Relaxed structures from a DFT study of PH3 adsorbed on α-cristobalite SiO2(101) with 4.9 F per nm²

They can include metastable forms and reference structures, such as a clean host or a free molecule. Learned potentials proposed many of the starting structures, and made any amorphous part.

A slab (F8H11O56PSi32), relaxed in r2SCAN+rVV10 with the first 40 atoms held:
108
Lattice="12.8567 0 0 -2.0524 12.6918 0 0 0 25" pbc="T T F"
H 7.08 2.814 5
H 3.353 5.987 5
H -0.375 9.16 5
H 8.755 12.333 5
H 1.73 0.184 5.474
H 10.859 3.357 5.474
H 7.132 6.53 5.474
H 3.405 9.703 5.474
O 5.86 1.102 6.332
O 2.133 4.275 6.332
O 11.262 7.448 6.332
O 7.535 10.621 6.332
Si 6.589 2.542 6.355
Si 2.862 5.715 6.355
Si -0.866 8.888 6.355
Si 8.264 12.061 6.355
Si 2.254 0.294 6.843
O 9.267 0.518 6.773
Si 11.383 3.467 6.843
O 5.539 3.691 6.773
Si 7.656 6.64 6.843
O 1.812 6.864 6.773
Si 3.929 9.813 6.843
O 10.941 10.037 6.773
O 0 2.816 6.898
O 9.129 5.989 6.898
O 5.402 9.162 6.898
O 1.675 12.335 6.898
Si 5.232 0.017 7.345
O 2.383 1.84 7.29
Si 1.505 3.19 7.345
O 11.512 5.013 7.29
Si 10.634 6.363 7.345
O 7.785 8.186 7.29
Si 6.907 9.536 7.345
O 4.058 11.358 7.29
O 7.806 2.577 7.414
O 4.078 5.75 7.414
O 0.351 8.923 7.414
O 9.48 12.096 7.414
Si 9.104 1.718 7.845
Si 5.376 4.891 7.845
Si 1.649 8.064 7.845
Si 10.778 11.238 7.845
O 10.408 2.673 7.866
O 6.68 5.846 7.866
O 2.953 9.019 7.866
O -0.774 12.192 7.865
O 5.268 0.647 8.833
O 1.536 3.814 8.835
O 10.66 6.995 8.834
O 6.938 10.166 8.832
O 8.898 1.126 9.33
O 5.176 4.296 9.331
O 1.45 7.468 9.329
O 10.577 10.645 9.33
Si 4.723 0.362 10.324
O 0.271 2.08 10.324
Si 0.993 3.525 10.327
O 9.386 5.259 10.304
Si 10.113 6.702 10.323
O 5.654 8.443 10.315
Si 6.396 9.879 10.324
O 1.942 11.613 10.314
O 3.673 1.511 10.744
O -0.06 4.673 10.746
O 5.349 11.03 10.747
Si 9.523 1.27 10.815
Si 5.793 4.442 10.819
Si 2.065 7.611 10.819
O 9.054 7.837 10.758
Si -1.659 10.777 10.818
O 10.995 0.618 10.859
O 7.264 3.782 10.879
O 3.537 6.953 10.881
O -0.18 10.132 10.86
O 9.664 2.82 11.247
O 5.936 5.994 11.241
O 2.211 9.163 11.244
Si 12.497 0.973 11.312
Si 8.772 4.155 11.302
Si 5.044 7.329 11.304
Si 1.322 10.501 11.299
O -1.528 12.324 11.261
O 5.938 0.401 11.385
O 2.212 3.575 11.383
O 11.334 6.738 11.378
O 7.617 9.916 11.376
O 8.543 0.495 11.831
Si 3.513 2.723 11.799
O 4.817 3.663 11.833
Si -0.22 5.89 11.796
O 1.084 6.83 11.827
Si 8.913 9.063 11.804
O 10.244 9.959 11.818
Si 5.19 12.244 11.798
F 12.524 1.562 12.771
F 8.803 4.733 12.764
F 5.075 7.899 12.769
F 1.346 11.071 12.764
F 3.303 2.143 13.239
F -0.428 5.315 13.238
F 8.695 8.496 13.25
F 4.988 11.67 13.243
P 8.539 11.953 14.33
H 10.095 0.553 14.638
H 7.433 11.288 14.917
H 9.331 11.875 15.503

A slab (F8H11O56PSi32), relaxed in r2SCAN+rVV10 with the first 40 atoms held:
108
Lattice="12.8567 0 0 -2.0524 12.6918 0 0 0 25" pbc="T T F"
H 7.08 2.814 5
H 3.353 5.987 5
H -0.375 9.16 5
H 8.755 12.333 5
H 1.73 0.184 5.474
H 10.859 3.357 5.474
H 7.132 6.53 5.474
H 3.405 9.703 5.474
O 5.86 1.102 6.332
O 2.133 4.275 6.332
O 11.262 7.448 6.332
O 7.535 10.621 6.332
Si 6.589 2.542 6.355
Si 2.862 5.715 6.355
Si -0.866 8.888 6.355
Si 8.264 12.061 6.355
Si 2.254 0.294 6.843
O 9.267 0.518 6.773
Si 11.383 3.467 6.843
O 5.539 3.691 6.773
Si 7.656 6.64 6.843
O 1.812 6.864 6.773
Si 3.929 9.813 6.843
O 10.941 10.037 6.773
O 0 2.816 6.898
O 9.129 5.989 6.898
O 5.402 9.162 6.898
O 1.675 12.335 6.898
Si 5.232 0.017 7.345
O 2.383 1.84 7.29
Si 1.505 3.19 7.345
O 11.512 5.013 7.29
Si 10.634 6.363 7.345
O 7.785 8.186 7.29
Si 6.907 9.536 7.345
O 4.058 11.358 7.29
O 7.806 2.577 7.414
O 4.078 5.75 7.414
O 0.351 8.923 7.414
O 9.48 12.096 7.414
Si 9.104 1.718 7.845
Si 5.376 4.892 7.845
Si 1.649 8.065 7.844
Si 10.778 11.237 7.845
O 10.408 2.673 7.866
O 6.681 5.846 7.865
O 2.953 9.019 7.865
O -0.775 12.192 7.866
O 5.259 0.649 8.833
O 1.536 3.821 8.832
O 10.671 6.994 8.833
O 6.938 10.16 8.835
O 8.905 1.121 9.329
O 5.174 4.299 9.33
O 1.442 7.472 9.329
O 10.578 10.641 9.33
Si 4.714 0.354 10.323
O 0.257 2.094 10.313
Si 0.997 3.531 10.323
O 9.402 5.264 10.313
Si 10.129 6.706 10.324
O 5.68 8.422 10.325
Si 6.398 9.868 10.327
O 1.937 11.601 10.301
O -0.052 4.68 10.749
O 9.077 7.853 10.747
O 5.344 11.014 10.748
Si 9.522 1.263 10.817
O 3.652 1.485 10.76
Si 5.798 4.428 10.817
O 3.543 6.962 10.849
Si 2.071 7.614 10.813
Si -1.659 10.786 10.817
O 10.994 0.606 10.876
O 7.277 3.785 10.855
O -0.187 10.127 10.873
O 9.667 2.814 11.244
O 2.211 9.163 11.247
O -1.516 12.338 11.241
Si 12.501 0.981 11.302
Si 8.779 4.153 11.297
O 5.927 5.975 11.263
Si 5.043 7.316 11.31
Si 1.32 10.499 11.298
O 5.936 0.39 11.377
O 2.219 3.569 11.373
O 11.345 6.746 11.383
O 7.619 9.921 11.381
O 8.543 0.48 11.826
Si 3.514 2.714 11.803
O 4.847 3.606 11.816
Si -0.209 5.896 11.798
O 1.094 6.837 11.829
Si 8.918 9.068 11.799
O 10.224 10.005 11.832
Si 5.185 12.233 11.796
F 12.53 1.552 12.766
F 8.799 4.723 12.762
F 5.064 7.907 12.768
F 1.349 11.078 12.759
F -0.41 5.326 13.244
F 8.707 8.491 13.241
F 4.976 11.662 13.24
F 3.294 2.152 13.25
P 3.178 5.611 14.319
H 2.644 6.869 14.7
H 2.132 4.877 14.93
H 4.03 5.527 15.449

A slab (F8H11O56PSi32), relaxed in r2SCAN+rVV10 with the first 40 atoms held:
108
Lattice="12.8567 0 0 -2.0524 12.6918 0 0 0 25" pbc="T T F"
H 7.08 2.814 5
H 3.353 5.987 5
H -0.375 9.16 5
H 8.755 12.333 5
H 1.73 0.184 5.474
H 10.859 3.357 5.474
H 7.132 6.53 5.474
H 3.405 9.703 5.474
O 5.86 1.102 6.332
O 2.133 4.275 6.332
O 11.262 7.448 6.332
O 7.535 10.621 6.332
Si 6.589 2.542 6.355
Si 2.862 5.715 6.355
Si -0.866 8.888 6.355
Si 8.264 12.061 6.355
Si 2.254 0.294 6.843
O 9.267 0.518 6.773
Si 11.383 3.467 6.843
O 5.539 3.691 6.773
Si 7.656 6.64 6.843
O 1.812 6.864 6.773
Si 3.929 9.813 6.843
O 10.941 10.037 6.773
O 0 2.816 6.898
O 9.129 5.989 6.898
O 5.402 9.162 6.898
O 1.675 12.335 6.898
Si 5.232 0.017 7.345
O 2.383 1.84 7.29
Si 1.505 3.19 7.345
O 11.512 5.013 7.29
Si 10.634 6.363 7.345
O 7.785 8.186 7.29
Si 6.907 9.536 7.345
O 4.058 11.358 7.29
O 7.806 2.577 7.414
O 4.078 5.75 7.414
O 0.351 8.923 7.414
O 9.48 12.096 7.414
Si 9.104 1.718 7.845
Si 5.376 4.891 7.845
Si 1.649 8.064 7.845
Si 10.778 11.238 7.845
O 10.408 2.673 7.866
O 6.68 5.846 7.866
O 2.953 9.019 7.866
O -0.774 12.192 7.865
O 5.268 0.647 8.833
O 1.536 3.815 8.835
O 10.66 6.995 8.833
O 6.938 10.166 8.832
O 8.898 1.126 9.33
O 5.176 4.295 9.33
O 1.45 7.468 9.329
O 10.576 10.646 9.33
Si 4.725 0.361 10.324
O 0.275 2.077 10.322
Si 0.994 3.523 10.326
O 9.389 5.257 10.303
Si 10.115 6.701 10.323
O 5.657 8.441 10.315
Si 6.398 9.877 10.324
O 1.946 11.611 10.314
O 3.674 1.508 10.746
O -0.06 4.669 10.747
O 5.349 11.027 10.749
Si 9.524 1.269 10.815
Si 5.794 4.441 10.818
Si 2.066 7.61 10.818
O 9.055 7.833 10.761
Si -1.657 10.775 10.817
O 10.997 0.617 10.856
O 7.266 3.781 10.876
O 3.539 6.952 10.878
O -0.178 10.132 10.857
O 9.664 2.818 11.248
O 5.937 5.992 11.241
O 2.212 9.161 11.245
Si 12.499 0.972 11.311
Si 8.773 4.154 11.3
Si 5.045 7.328 11.303
Si 1.324 10.499 11.299
O -1.527 12.323 11.262
O 5.942 0.402 11.383
O 2.214 3.574 11.382
O 11.337 6.737 11.377
O 7.62 9.915 11.373
O 8.547 0.491 11.831
Si 3.514 2.722 11.799
O 4.819 3.66 11.832
Si -0.218 5.887 11.796
O 1.087 6.827 11.826
Si 8.915 9.061 11.804
O 10.247 9.955 11.817
Si 5.192 12.243 11.798
F 12.525 1.564 12.768
F 8.802 4.733 12.762
F 5.075 7.898 12.768
F 1.345 11.07 12.764
F 3.304 2.144 13.24
F -0.427 5.315 13.239
F 4.988 11.671 13.243
F 8.695 8.499 13.251
P 8.537 11.937 14.339
H 10.116 0.533 14.695
H 7.417 11.271 14.897
H 9.322 11.8 15.51
